Relaxed surfaces of MnCu8 (I4/mmm)

Miller indices refer to the conventional cell with roughly a = 7.8 Å, c = 3.6 Å. A slab's termination, or an adsorbate's site, needn't be the most stable one. Unless it was free, the lattice is the bulk crystal's, which may come from another functional.

A (301) slab (80 Cu and 10 Mn atoms), relaxed in r2SCAN:
90
Lattice="7.6704 0 0 0 13.2978 0 0 0 22.6689" pbc="T T F"
Mn 3.835 3.718 7.022
Mn 0 10.366 7.022
Cu 0 1.502 7.169
Cu 2.548 1.471 7.234
Cu 5.122 1.471 7.234
Cu 1.251 3.71 7.222
Cu 6.419 3.71 7.222
Cu 0 5.922 7.22
Cu 2.524 5.939 7.18
Cu 5.147 5.939 7.18
Cu 1.287 8.12 7.234
Cu 6.383 8.12 7.234
Cu 3.835 8.151 7.169
Cu 2.584 10.359 7.222
Cu 5.086 10.359 7.222
Cu 1.312 12.588 7.18
Cu 3.835 12.571 7.22
Cu 6.359 12.588 7.18
Mn 0 0.01 9.23
Cu 1.299 2.233 9.249
Cu 6.371 2.233 9.249
Mn 3.835 6.658 9.23
Cu 2.536 8.882 9.249
Cu 5.134 8.882 9.249
Cu 2.577 0.007 9.275
Cu 5.093 0.007 9.275
Cu 3.835 2.229 9.263
Cu 2.551 4.422 9.257
Cu 5.119 4.422 9.257
Cu 0 4.459 9.257
Cu 1.258 6.656 9.275
Cu 6.413 6.656 9.275
Cu 0 8.878 9.263
Cu 1.284 11.071 9.257
Cu 3.835 11.108 9.257
Cu 6.387 11.071 9.257
Cu 1.298 0.733 11.349
Cu 6.373 0.733 11.349
Cu 3.835 0.754 11.331
Mn 0 2.958 11.334
Cu 2.573 2.958 11.334
Cu 5.097 2.958 11.334
Cu 1.298 5.182 11.32
Cu 3.835 5.162 11.338
Cu 6.373 5.182 11.32
Cu 0 7.403 11.331
Cu 2.537 7.382 11.349
Cu 5.133 7.382 11.349
Cu 1.262 9.607 11.334
Mn 3.835 9.607 11.334
Cu 6.408 9.607 11.334
Cu 0 11.811 11.338
Cu 2.537 11.831 11.32
Cu 5.133 11.831 11.32
Cu 0 1.457 13.411
Cu 2.551 1.494 13.411
Cu 5.119 1.494 13.411
Cu 1.299 3.682 13.42
Cu 3.835 3.687 13.406
Cu 6.371 3.682 13.42
Mn 0 5.906 13.439
Cu 2.577 5.909 13.394
Cu 5.093 5.909 13.394
Cu 1.284 8.142 13.411
Cu 3.835 8.106 13.411
Cu 6.387 8.142 13.411
Cu 0 10.336 13.406
Cu 2.536 10.331 13.42
Cu 5.134 10.331 13.42
Cu 1.258 12.558 13.394
Mn 3.835 12.555 13.439
Cu 6.413 12.558 13.394
Cu 1.251 2.206 15.447
Cu 6.419 2.206 15.447
Cu 2.548 4.445 15.435
Cu 5.122 4.445 15.435
Cu 3.835 6.643 15.449
Cu 2.584 8.855 15.447
Cu 5.086 8.855 15.447
Cu 1.287 11.093 15.435
Cu 6.383 11.093 15.435
Cu 0 13.292 15.449
Cu 0 4.414 15.5
Cu 1.312 6.626 15.489
Cu 6.359 6.626 15.489
Cu 3.835 11.063 15.5
Cu 2.524 13.274 15.489
Cu 5.147 13.274 15.489
Mn 3.835 2.198 15.647
Mn 0 8.847 15.647

A (110) slab (32 Cu and 4 Mn atoms), relaxed in r2SCAN:
36
Lattice="3.6209 0 0 0 10.8476 0 0 0 23.3795" pbc="T T F"
Cu 0 0 7.18
Cu 1.81 1.821 7.22
Cu 0 3.602 7.22
Cu 1.81 5.424 7.18
Cu 0 7.245 7.22
Cu 1.81 9.026 7.22
Mn 1.81 0 8.954
Cu 0 1.836 8.98
Cu 1.81 3.587 8.98
Mn 0 5.424 8.954
Cu 1.81 7.26 8.98
Cu 0 9.011 8.98
Cu 0 0 10.807
Cu 1.81 1.818 10.797
Cu 0 3.606 10.797
Cu 1.81 5.424 10.807
Cu 0 7.242 10.797
Cu 1.81 9.03 10.797
Cu 1.81 0 12.572
Cu 0 1.818 12.582
Cu 1.81 3.606 12.582
Cu 0 5.424 12.572
Cu 1.81 7.242 12.582
Cu 0 9.03 12.582
Mn 0 0 14.426
Cu 1.81 1.836 14.399
Cu 0 3.587 14.399
Mn 1.81 5.424 14.426
Cu 0 7.26 14.399
Cu 1.81 9.011 14.399
Cu 1.81 0 16.2
Cu 0 1.821 16.159
Cu 1.81 3.602 16.159
Cu 0 5.424 16.2
Cu 1.81 7.245 16.159
Cu 0 9.026 16.159

A (001) slab (48 Cu and 6 Mn atoms), relaxed in r2SCAN:
54
Lattice="7.6704 0 0 0 7.6704 0 0 0 23.3322" pbc="T T F"
Mn 0 0 7.011
Cu 2.596 0 7.242
Cu 5.074 0 7.242
Cu 2.538 2.538 7.194
Cu 5.133 2.538 7.194
Cu 0 2.596 7.242
Cu 0 5.074 7.242
Cu 2.538 5.133 7.194
Cu 5.133 5.133 7.194
Cu 1.284 1.284 8.932
Cu 6.386 1.284 8.932
Mn 3.835 3.835 8.944
Cu 1.284 6.386 8.932
Cu 6.386 6.386 8.932
Cu 3.835 1.271 8.968
Cu 1.271 3.835 8.968
Cu 6.4 3.835 8.968
Cu 3.835 6.4 8.968
Mn 0 0 10.773
Cu 2.572 0 10.759
Cu 5.098 0 10.759
Cu 2.533 2.533 10.76
Cu 5.138 2.533 10.76
Cu 0 2.572 10.759
Cu 0 5.098 10.759
Cu 2.533 5.138 10.76
Cu 5.138 5.138 10.76
Cu 1.303 1.303 12.572
Cu 3.835 1.263 12.574
Cu 6.368 1.303 12.572
Cu 1.263 3.835 12.574
Mn 3.835 3.835 12.559
Cu 6.407 3.835 12.574
Cu 1.303 6.368 12.572
Cu 3.835 6.407 12.574
Cu 6.368 6.368 12.572
Mn 0 0 14.386
Cu 2.564 0 14.365
Cu 5.106 0 14.365
Cu 0 2.564 14.365
Cu 2.551 2.551 14.401
Cu 5.12 2.551 14.401
Cu 0 5.106 14.365
Cu 2.551 5.12 14.401
Cu 5.12 5.12 14.401
Cu 3.835 1.239 16.09
Cu 1.298 1.298 16.137
Cu 6.372 1.298 16.137
Cu 1.239 3.835 16.09
Cu 6.431 3.835 16.09
Cu 1.298 6.372 16.137
Cu 3.835 6.431 16.09
Cu 6.372 6.372 16.137
Mn 3.835 3.835 16.318

A (211) slab (80 Cu and 10 Mn atoms), relaxed in r2SCAN:
90
Lattice="8.4821 0 0 -3.0914 10.0857 0 0 0 25.9134" pbc="T T F"
Cu 4.589 1.427 7.296
Cu 2.69 3.13 7.312
Cu 0.747 4.754 7.301
Cu -1.198 6.47 7.296
Cu 5.386 8.173 7.312
Cu 3.442 9.797 7.301
Mn 6.973 2.2 7.788
Mn 1.187 7.243 7.788
Cu 0.374 0.431 8.031
Cu 4.965 3.827 7.986
Cu 3.069 5.474 8.031
Cu -0.821 8.87 7.986
Cu 2.648 1.149 8.78
Cu 0.755 2.809 8.808
Cu -1.186 4.521 8.793
Cu 5.344 6.191 8.78
Cu 3.45 7.852 8.808
Cu 1.509 9.564 8.793
Cu 6.919 0.194 9.662
Cu 4.999 1.848 9.665
Cu 3.044 3.534 9.681
Cu 1.132 5.237 9.662
Cu -0.788 6.891 9.665
Cu 5.739 8.577 9.681
Cu 0.738 0.903 10.463
Cu 7.325 2.567 10.453
Mn 5.384 4.264 10.478
Cu 3.434 5.946 10.463
Cu 1.538 7.61 10.453
Mn -0.403 9.307 10.478
Cu 3.095 1.619 11.296
Cu 1.133 3.297 11.282
Cu -0.769 4.968 11.302
Cu 5.79 6.662 11.296
Cu 3.829 8.34 11.282
Cu 1.926 10.011 11.302
Cu 7.301 0.627 12.117
Cu 5.389 2.297 12.144
Cu 3.445 3.966 12.149
Cu 1.514 5.67 12.117
Cu -0.397 7.34 12.144
Cu -2.342 9.008 12.149
Cu -0.802 3.023 12.922
Cu 1.893 8.066 12.922
Mn 1.15 1.335 12.957
Cu 5.797 4.691 12.991
Mn 3.845 6.378 12.957
Cu 0.01 9.733 12.991
Cu 5.392 0.374 13.77
Cu 3.481 2.044 13.796
Cu 1.55 3.748 13.764
Cu -0.395 5.417 13.77
Cu 6.176 7.087 13.796
Cu 4.245 8.791 13.764
Cu 7.687 1.052 14.618
Cu 5.764 2.746 14.612
Cu 3.861 4.417 14.631
Cu 1.9 6.095 14.618
Cu -0.023 7.789 14.612
Cu -1.925 9.459 14.631
Mn -0.389 3.45 15.435
Mn 2.306 8.493 15.435
Cu 3.457 0.104 15.46
Cu 1.561 1.768 15.451
Cu 6.152 5.147 15.46
Cu 4.256 6.811 15.451
Cu 5.782 0.823 16.249
Cu 1.951 4.179 16.232
Cu -0.004 5.866 16.249
Cu 4.646 9.222 16.232
Cu 3.862 2.477 16.252
Cu -1.924 7.52 16.252
Cu -0.349 1.522 17.133
Cu 6.181 3.193 17.12
Cu 4.24 4.904 17.105
Cu 2.346 6.565 17.133
Cu 0.394 8.236 17.12
Cu -1.547 9.947 17.105
Cu 1.926 2.24 17.883
Cu 0.029 3.887 17.927
Cu 4.621 7.283 17.883
Cu 2.725 8.93 17.927
Mn 3.808 0.471 18.125
Mn 6.503 5.514 18.125
Cu 6.193 1.244 18.617
Cu 4.248 2.959 18.612
Cu 2.305 4.584 18.602
Cu 0.406 6.286 18.617
Cu -1.539 8.002 18.612
Cu 5 9.627 18.602

A (210) slab (48 Cu and 6 Mn atoms), relaxed in r2SCAN:
54
Lattice="3.6209 0 0 0 17.1516 0 0 0 26.3428" pbc="T T F"
Cu 1.81 10.963 7.309
Cu 0 12.62 7.875
Cu 1.81 8.552 8.438
Cu 1.81 14.276 8.386
Mn 0 10.248 8.865
Cu 0 16.005 8.897
Cu 1.81 0.566 9.497
Cu 1.81 12.031 9.524
Cu 1.81 6.333 9.57
Cu 0 2.253 10.045
Cu 0 7.963 10.047
Cu 0 13.703 10.068
Cu 1.81 4.01 10.527
Mn 1.81 15.452 10.589
Cu 1.81 9.716 10.673
Cu 0 5.7 11.102
Cu 0 0.031 11.166
Cu 0 11.432 11.206
Cu 1.81 1.712 11.71
Cu 1.81 7.426 11.768
Cu 1.81 13.138 11.772
Mn 0 3.452 12.267
Cu 0 9.149 12.318
Cu 0 14.861 12.342
Cu 1.81 5.185 12.893
Cu 1.81 10.874 12.909
Cu 1.81 16.598 12.888
Cu 0 1.133 13.433
Cu 0 6.821 13.45
Cu 0 12.56 13.455
Cu 1.81 2.858 14.024
Cu 1.81 14.297 14.001
Mn 1.81 8.554 14.076
Cu 0 4.58 14.574
Cu 0 10.294 14.633
Cu 0 16.02 14.571
Cu 1.81 0.574 15.137
Cu 1.81 6.306 15.24
Cu 1.81 11.975 15.177
Cu 0 2.29 15.67
Cu 0 7.996 15.815
Mn 0 13.706 15.754
Cu 1.81 4.043 16.295
Cu 1.81 9.753 16.298
Cu 1.81 15.455 16.275
Cu 0 5.672 16.772
Cu 0 11.44 16.846
Cu 0 17.127 16.819
Cu 1.81 13.152 17.446
Mn 1.81 1.758 17.478
Cu 0 3.454 17.905
Cu 0 14.881 17.957
Cu 1.81 16.538 18.469
Cu 0 1.043 19.034

A (101) slab (64 Cu and 8 Mn atoms), relaxed in r2SCAN with the first 24 atoms held:
72
Lattice="7.6704 0 0 0 8.4821 0 0 0 26.2951" pbc="T T F"
Cu 1.3 3.494 11.497
Cu 3.835 3.458 11.514
Cu 6.371 3.494 11.497
Cu 0 7.699 11.514
Cu 2.536 7.735 11.497
Cu 5.135 7.735 11.497
Cu 1.3 1.143 12.606
Cu 6.371 1.143 12.606
Cu 3.835 1.18 12.589
Cu 0 5.421 12.589
Cu 2.536 5.384 12.606
Cu 5.135 5.384 12.606
Mn 0 3.091 13.689
Cu 2.576 3.091 13.689
Cu 5.095 3.091 13.689
Cu 1.26 7.332 13.689
Mn 3.835 7.332 13.689
Cu 6.411 7.332 13.689
Cu 0 0.762 14.788
Cu 2.536 0.798 14.771
Cu 5.135 0.798 14.771
Cu 1.3 5.039 14.771
Cu 3.835 5.003 14.788
Cu 6.371 5.039 14.771
Mn 3.835 4.218 7.118
Mn 0 8.459 7.118
Cu 2.599 0.044 7.312
Cu 5.071 0.044 7.312
Cu 1.236 4.285 7.312
Cu 6.434 4.285 7.312
Cu 1.302 1.96 8.172
Cu 6.369 1.96 8.172
Cu 2.534 6.201 8.172
Cu 5.137 6.201 8.172
Cu 3.835 1.934 8.265
Cu 0 6.175 8.265
Cu 2.546 3.824 9.334
Cu 5.124 3.824 9.334
Cu 1.289 8.065 9.334
Cu 6.382 8.065 9.334
Cu 0 3.851 9.363
Cu 3.835 8.092 9.363
Mn 0 1.539 10.395
Cu 2.57 1.542 10.43
Cu 5.1 1.542 10.43
Cu 1.265 5.783 10.43
Mn 3.835 5.78 10.395
Cu 6.405 5.783 10.43
Cu 1.305 2.694 15.878
Cu 3.835 2.732 15.858
Cu 6.365 2.694 15.878
Cu 2.53 6.935 15.878
Cu 5.14 6.935 15.878
Cu 0 6.973 15.858
Cu 1.263 0.425 16.95
Mn 3.835 0.407 16.943
Cu 6.407 0.425 16.95
Mn 0 4.648 16.943
Cu 2.572 4.666 16.95
Cu 5.099 4.666 16.95
Cu 0 2.305 18.096
Cu 2.545 2.346 18.075
Cu 5.125 2.346 18.075
Cu 3.835 6.546 18.096
Cu 1.29 6.587 18.075
Cu 6.381 6.587 18.075
Cu 2.554 0.021 19.022
Cu 5.116 0.021 19.022
Cu 3.835 4.233 18.988
Cu 1.281 4.262 19.022
Cu 6.389 4.262 19.022
Cu 0 8.474 18.988

A (101) slab (64 Cu and 8 Mn atoms), relaxed in r2SCAN:
72
Lattice="7.6704 0 0 0 8.4821 0 0 0 26.3022" pbc="T T F"
Cu 2.51 2.234 7.287
Cu 5.161 2.234 7.287
Cu 0 2.428 7.278
Cu 1.326 6.475 7.287
Cu 6.345 6.475 7.287
Cu 3.835 6.669 7.278
Mn 0 0.025 8.076
Mn 3.835 4.266 8.076
Cu 1.268 4.228 8.277
Cu 6.402 4.228 8.277
Cu 2.567 8.469 8.277
Cu 5.103 8.469 8.277
Cu 3.835 1.902 9.344
Cu 0 6.143 9.344
Cu 1.285 1.914 9.352
Cu 6.386 1.914 9.352
Cu 2.551 6.155 9.352
Cu 5.12 6.155 9.352
Cu 2.558 3.834 10.426
Cu 5.113 3.834 10.426
Cu 0 3.865 10.444
Cu 1.277 8.075 10.426
Cu 3.835 8.106 10.444
Cu 6.393 8.075 10.426
Mn 0 1.539 11.533
Cu 2.574 1.546 11.508
Cu 5.096 1.546 11.508
Cu 1.261 5.787 11.508
Mn 3.835 5.78 11.533
Cu 6.409 5.787 11.508
Cu 1.307 3.495 12.599
Cu 3.835 3.457 12.626
Cu 6.364 3.495 12.599
Cu 0 7.698 12.626
Cu 2.528 7.736 12.599
Cu 5.142 7.736 12.599
Cu 1.307 1.143 13.703
Cu 6.364 1.143 13.703
Cu 3.835 1.18 13.677
Cu 0 5.422 13.677
Cu 2.528 5.384 13.703
Cu 5.142 5.384 13.703
Mn 0 3.098 14.769
Cu 2.574 3.091 14.795
Cu 5.096 3.091 14.795
Cu 1.261 7.333 14.795
Mn 3.835 7.339 14.769
Cu 6.409 7.333 14.795
Cu 0 0.772 15.858
Cu 2.558 0.803 15.876
Cu 5.113 0.803 15.876
Cu 1.277 5.045 15.876
Cu 3.835 5.013 15.858
Cu 6.393 5.045 15.876
Cu 1.285 2.723 16.95
Cu 3.835 2.735 16.958
Cu 6.386 2.723 16.95
Cu 0 6.976 16.958
Cu 2.551 6.964 16.95
Cu 5.12 6.964 16.95
Cu 1.268 0.409 18.026
Cu 6.402 0.409 18.026
Cu 2.567 4.65 18.026
Cu 5.103 4.65 18.026
Mn 3.835 0.371 18.227
Mn 0 4.612 18.227
Cu 0 2.209 19.024
Cu 2.51 2.403 19.016
Cu 5.161 2.403 19.016
Cu 3.835 6.451 19.024
Cu 1.326 6.644 19.016
Cu 6.345 6.644 19.016

A (100) slab (32 Cu and 4 Mn atoms, net moment 0.4 μB), relaxed in r2SCAN with the first 12 atoms held:
36
Lattice="3.6209 0 0 0 7.6704 0 0 0 28.3613" pbc="T T F"
Cu 1.81 3.835 12.235
Cu 1.81 1.3 12.275
Cu 1.81 6.371 12.275
Cu 0 2.536 13.511
Cu 0 5.135 13.511
Cu 0 0 13.551
Cu 1.81 1.26 14.81
Mn 1.81 3.835 14.81
Cu 1.81 6.411 14.81
Cu 0 0 16.07
Cu 0 2.536 16.11
Cu 0 5.135 16.11
Mn 1.81 3.835 7.056
Cu 1.81 1.249 7.283
Cu 1.81 6.421 7.283
Cu 0 0 8.384
Cu 0 2.551 8.382
Cu 0 5.119 8.382
Cu 1.81 1.308 9.718
Cu 1.81 3.835 9.694
Cu 1.81 6.362 9.718
Mn 0 0 10.984
Cu 0 2.581 10.961
Cu 0 5.09 10.961
Cu 1.81 1.294 17.352
Cu 1.81 3.835 17.399
Cu 1.81 6.377 17.352
Cu 0 2.576 18.624
Cu 0 5.095 18.624
Mn 0 0 18.656
Cu 1.81 1.306 19.987
Cu 1.81 3.835 19.957
Cu 1.81 6.364 19.987
Cu 0 0 21.121
Cu 0 2.569 21.072
Cu 0 5.102 21.072

A (310) slab (80 Cu and 10 Mn atoms), relaxed in r2SCAN:
90
Lattice="3.6209 0 0 0 24.256 0 0 0 26.4439" pbc="T T F"
Mn 1.81 19.485 7.137
Cu 1.81 11.309 7.324
Cu 0 23.445 7.33
Cu 1.81 0.832 8.011
Cu 0 12.946 7.988
Cu 0 4.91 8.125
Cu 1.81 8.892 8.104
Cu 1.81 17.016 8.068
Cu 0 21.032 8.084
Cu 1.81 14.568 8.732
Cu 0 18.593 8.735
Cu 0 2.456 8.76
Cu 1.81 6.479 8.818
Cu 0 10.447 8.757
Cu 1.81 22.593 8.76
Cu 1.81 4.022 9.508
Cu 0 8.053 9.549
Cu 0 16.146 9.475
Mn 0 0.036 9.608
Mn 1.81 12.149 9.592
Cu 1.81 20.233 9.639
Cu 1.81 1.675 10.422
Cu 0 5.695 10.387
Cu 1.81 9.696 10.419
Cu 0 13.797 10.39
Cu 1.81 17.824 10.373
Cu 0 21.848 10.449
Cu 1.81 15.349 11.145
Cu 0 3.222 11.184
Cu 1.81 7.308 11.209
Cu 0 11.322 11.229
Cu 0 19.429 11.191
Cu 1.81 23.458 11.252
Cu 0 0.818 12.045
Mn 1.81 4.846 12.006
Cu 0 8.89 11.981
Cu 1.81 12.953 12.021
Mn 0 16.976 11.968
Cu 1.81 21.03 12.023
Cu 1.81 2.407 12.826
Cu 0 6.492 12.826
Cu 1.81 10.527 12.795
Cu 0 14.538 12.794
Cu 1.81 18.621 12.832
Cu 0 22.661 12.83
Cu 0 4.027 13.649
Cu 1.81 8.062 13.618
Cu 0 12.147 13.618
Cu 1.81 16.148 13.614
Cu 0 20.189 13.612
Cu 1.81 0.016 13.65
Cu 0 1.601 14.423
Mn 0 9.707 14.438
Cu 1.81 13.736 14.398
Cu 0 17.78 14.421
Cu 1.81 5.664 14.463
Mn 1.81 21.833 14.476
Cu 1.81 3.232 15.215
Cu 0 7.245 15.235
Cu 0 15.352 15.192
Cu 1.81 11.332 15.26
Cu 1.81 19.381 15.253
Cu 0 23.46 15.299
Cu 0 4.858 16.025
Cu 0 12.879 16.022
Cu 1.81 16.961 15.995
Cu 1.81 0.757 16.053
Cu 1.81 8.859 16.057
Cu 0 20.986 16.07
Mn 1.81 14.517 16.836
Cu 0 18.577 16.805
Mn 0 2.405 16.852
Cu 1.81 6.5 16.895
Cu 0 10.532 16.935
Cu 1.81 22.664 16.969
Cu 0 8.074 17.626
Cu 1.81 4.106 17.687
Cu 1.81 12.097 17.684
Cu 0 16.217 17.684
Cu 1.81 20.216 17.708
Cu 0 24.241 17.712
Cu 0 5.661 18.34
Cu 1.81 9.644 18.318
Cu 0 13.722 18.432
Cu 1.81 17.778 18.36
Cu 0 21.793 18.376
Cu 1.81 1.608 18.455
Cu 0 3.245 19.12
Cu 1.81 15.364 19.114
Mn 0 19.325 19.307

A (310) slab (80 Cu and 10 Mn atoms), relaxed in r2SCAN:
90
Lattice="3.6209 0 0 0 24.256 0 0 0 27.27" pbc="T T F"
Cu 1.81 8.177 7.316
Cu 0 20.305 7.316
Cu 1.81 5.628 8.094
Cu 0 9.73 8.103
Cu 0 17.756 8.094
Cu 1.81 21.858 8.103
Mn 0 7.247 8.755
Cu 1.81 11.291 8.829
Mn 1.81 19.375 8.755
Cu 0 23.419 8.829
Cu 1.81 3.261 8.891
Cu 0 15.389 8.891
Cu 1.81 0.821 9.523
Cu 0 12.949 9.523
Cu 0 4.81 9.6
Cu 1.81 16.938 9.6
Cu 1.81 8.919 9.663
Cu 0 21.047 9.663
Cu 0 2.415 10.323
Cu 1.81 14.543 10.323
Cu 0 10.515 10.424
Cu 1.81 22.643 10.424
Cu 1.81 6.464 10.466
Cu 0 18.592 10.466
Mn 0 0.028 11.182
Cu 1.81 4.032 11.213
Cu 0 8.097 11.243
Mn 1.81 12.156 11.182
Cu 0 16.16 11.213
Cu 1.81 20.225 11.243
Cu 1.81 1.647 12.006
Cu 0 5.676 12.004
Cu 1.81 9.703 12.044
Cu 0 13.775 12.006
Cu 1.81 17.804 12.004
Cu 0 21.831 12.044
Cu 0 3.201 12.797
Cu 1.81 7.305 12.845
Cu 0 11.319 12.844
Cu 1.81 15.329 12.797
Cu 0 19.433 12.845
Cu 1.81 23.447 12.844
Cu 0 0.809 13.635
Mn 1.81 4.851 13.635
Cu 0 8.894 13.635
Cu 1.81 12.937 13.635
Mn 0 16.979 13.635
Cu 1.81 21.022 13.635
Cu 1.81 2.397 14.425
Cu 1.81 10.511 14.426
Cu 0 14.525 14.425
Cu 0 22.639 14.426
Cu 0 6.502 14.473
Cu 1.81 18.63 14.473
Cu 1.81 0 15.226
Cu 0 12.128 15.226
Cu 0 4.027 15.266
Cu 1.81 8.055 15.264
Cu 1.81 16.155 15.266
Cu 0 20.183 15.264
Cu 0 1.606 16.027
Cu 1.81 13.734 16.027
Cu 1.81 5.671 16.057
Mn 0 9.675 16.088
Cu 0 17.799 16.057
Mn 1.81 21.803 16.088
Cu 1.81 3.238 16.804
Cu 1.81 11.315 16.846
Cu 0 15.366 16.804
Cu 0 23.443 16.846
Cu 0 7.287 16.947
Cu 1.81 19.415 16.947
Cu 1.81 0.783 17.607
Cu 0 12.911 17.607
Cu 0 4.892 17.67
Cu 1.81 8.881 17.747
Cu 1.81 17.02 17.67
Cu 0 21.009 17.747
Cu 1.81 6.442 18.379
Cu 0 10.54 18.441
Cu 0 18.57 18.379
Cu 1.81 22.668 18.441
Mn 0 2.456 18.515
Mn 1.81 14.584 18.515
Cu 1.81 4.075 19.176
Cu 1.81 12.1 19.167
Cu 0 16.203 19.176
Cu 0 24.228 19.167
Cu 1.81 1.526 19.954
Cu 0 13.654 19.954

A (100) slab (32 Cu and 4 Mn atoms), relaxed in r2SCAN:
36
Lattice="3.6209 0 0 0 7.6704 0 0 0 28.3847" pbc="T T F"
Cu 1.81 1.332 7.239
Cu 1.81 6.339 7.239
Cu 1.81 3.835 7.293
Mn 0 0 8.366
Cu 0 2.584 8.419
Cu 0 5.087 8.419
Cu 1.81 3.835 9.736
Cu 1.81 1.293 9.757
Cu 1.81 6.377 9.757
Cu 0 0 10.996
Cu 0 2.533 10.977
Cu 0 5.137 10.977
Cu 1.81 1.258 12.284
Mn 1.81 3.835 12.283
Cu 1.81 6.412 12.284
Cu 0 0 13.525
Cu 0 2.536 13.569
Cu 0 5.134 13.569
Cu 1.81 1.299 14.815
Cu 1.81 6.371 14.815
Cu 1.81 3.835 14.859
Mn 0 0 16.1
Cu 0 2.577 16.1
Cu 0 5.094 16.1
Cu 1.81 1.302 17.406
Cu 1.81 3.835 17.389
Cu 1.81 6.368 17.406
Cu 0 0 18.648
Cu 0 2.542 18.629
Cu 0 5.128 18.629
Cu 1.81 1.251 19.965
Mn 1.81 3.835 20.021
Cu 1.81 6.419 19.965
Cu 0 0 21.093
Cu 0 2.502 21.148
Cu 0 5.168 21.148

A (111) slab (64 Cu and 8 Mn atoms), relaxed in r2SCAN with the first 30 atoms held:
72
Lattice="8.4821 0 0 1.5457 8.3401 0 0 0 25.8406" pbc="T T F"
Cu 8.848 2.673 10.646
Cu 6.534 5.434 10.637
Cu 4.241 8.213 10.646
Cu 6.936 1.083 11.163
Cu 4.643 3.862 11.172
Cu 2.329 6.623 11.163
Mn 2.695 2.242 11.657
Cu 8.884 4.999 11.657
Cu 6.534 7.825 11.657
Cu 0.747 0.622 12.143
Cu 6.936 3.4 12.152
Cu 4.607 6.201 12.152
Cu 5.025 1.81 12.668
Cu 2.695 4.611 12.668
Cu 8.884 7.389 12.678
Cu 3.098 0.186 13.163
Cu 0.747 3.012 13.163
Mn 6.936 5.769 13.163
Cu 4.988 4.149 13.648
Cu 7.303 1.388 13.657
Cu 2.695 6.927 13.657
Cu 3.098 2.576 14.183
Cu 9.266 5.337 14.174
Cu 6.936 8.138 14.174
Mn 1.15 0.956 14.669
Cu 7.339 3.713 14.669
Cu 4.988 6.539 14.669
Cu 5.391 2.115 15.163
Cu 3.061 4.915 15.163
Cu 9.229 7.676 15.154
Mn 0.054 0.045 7.151
Cu 6.237 2.761 7.29
Cu 3.852 5.629 7.29
Cu 4.286 1.118 7.735
Cu 1.88 4.01 7.735
Cu 8.099 6.735 7.749
Cu 8.491 2.388 8.203
Cu 6.179 5.139 8.161
Cu 3.895 7.913 8.203
Cu 6.564 0.762 8.616
Mn 4.223 3.512 8.584
Cu 1.946 6.316 8.616
Cu 2.289 1.904 9.051
Cu 8.459 4.694 9.12
Cu 6.157 7.462 9.12
Cu 0.413 0.344 9.679
Cu 6.566 3.108 9.684
Cu 4.253 5.889 9.684
Cu 4.646 1.472 10.164
Cu 2.294 4.3 10.164
Mn 8.487 7.059 10.163
Cu 7.337 6.102 15.64
Cu 3.475 0.532 15.659
Cu 1.156 3.32 15.659
Mn 5.39 4.483 16.149
Cu 7.676 1.692 16.163
Cu 3.062 7.239 16.163
Cu 5.777 0.094 16.698
Cu 3.475 2.891 16.717
Cu 1.145 5.664 16.698
Cu 1.569 1.305 17.241
Cu 7.734 4.063 17.174
Cu 5.405 6.864 17.174
Cu 5.806 2.415 17.669
Cu 3.432 5.269 17.669
Mn 9.622 8.002 17.804
Cu 7.629 6.345 18.033
Cu 3.881 0.87 18.054
Cu 1.562 3.658 18.054
Cu 8.146 2.133 18.52
Cu 5.741 4.775 18.52
Cu 3.581 7.621 18.52

A (111) slab (64 Cu and 8 Mn atoms), relaxed in r2SCAN:
72
Lattice="8.4821 0 0 1.5457 8.3401 0 0 0 25.8091" pbc="T T F"
Cu 6.514 3.11 7.313
Cu 4.245 5.839 7.313
Cu 0.528 0.439 7.354
Mn 8.499 7.069 7.563
Cu 4.712 1.459 7.723
Cu 2.293 4.368 7.723
Cu 8.81 2.767 8.158
Cu 6.532 5.433 8.166
Cu 4.326 8.158 8.158
Cu 6.981 1.083 8.621
Cu 4.612 3.836 8.62
Cu 2.337 6.666 8.621
Mn 2.664 2.216 9.012
Cu 8.88 5.047 9.113
Cu 6.58 7.812 9.113
Cu 0.78 0.649 9.698
Cu 6.942 3.417 9.684
Cu 4.625 6.203 9.684
Cu 8.894 7.397 10.149
Cu 5.018 1.816 10.157
Cu 2.7 4.603 10.157
Cu 3.117 0.203 10.651
Cu 0.768 3.027 10.651
Mn 6.953 5.783 10.664
Cu 7.301 1.39 11.139
Cu 4.987 4.147 11.125
Cu 2.697 6.926 11.139
Cu 3.09 2.57 11.643
Cu 9.274 5.341 11.657
Cu 6.941 8.146 11.657
Mn 1.151 0.957 12.167
Cu 7.349 3.719 12.162
Cu 4.996 6.548 12.162
Cu 5.384 2.118 12.644
Cu 3.063 4.908 12.644
Cu 9.227 7.674 12.627
Cu 3.477 0.532 13.165
Cu 1.156 3.322 13.165
Cu 7.341 6.105 13.182
Cu 7.673 1.721 13.647
Mn 5.389 4.482 13.643
Cu 3.09 7.231 13.647
Cu 5.748 0.099 14.152
Cu 3.45 2.869 14.166
Cu 1.145 5.634 14.152
Cu 1.554 1.292 14.684
Cu 7.721 4.05 14.67
Cu 5.389 6.854 14.67
Mn 9.615 7.997 15.144
Cu 5.773 2.412 15.158
Cu 3.424 5.237 15.158
Cu 3.841 0.836 15.652
Cu 1.522 3.624 15.652
Cu 7.675 6.383 15.66
Cu 8.08 2.022 16.125
Cu 5.76 4.791 16.111
Cu 3.461 7.576 16.125
Cu 6.143 0.393 16.696
Cu 1.506 5.968 16.696
Mn 3.876 3.224 16.796
Cu 1.929 1.604 17.189
Cu 8.042 4.357 17.188
Cu 5.749 7.113 17.188
Cu 0.008 0.007 17.642
Cu 6.213 2.673 17.651
Cu 3.76 5.622 17.651
Cu 4.248 1.072 18.086
Cu 1.828 3.981 18.086
Mn 8.069 6.711 18.248
Cu 8.508 2.33 18.496
Cu 6.012 5 18.455
Cu 3.841 7.941 18.496
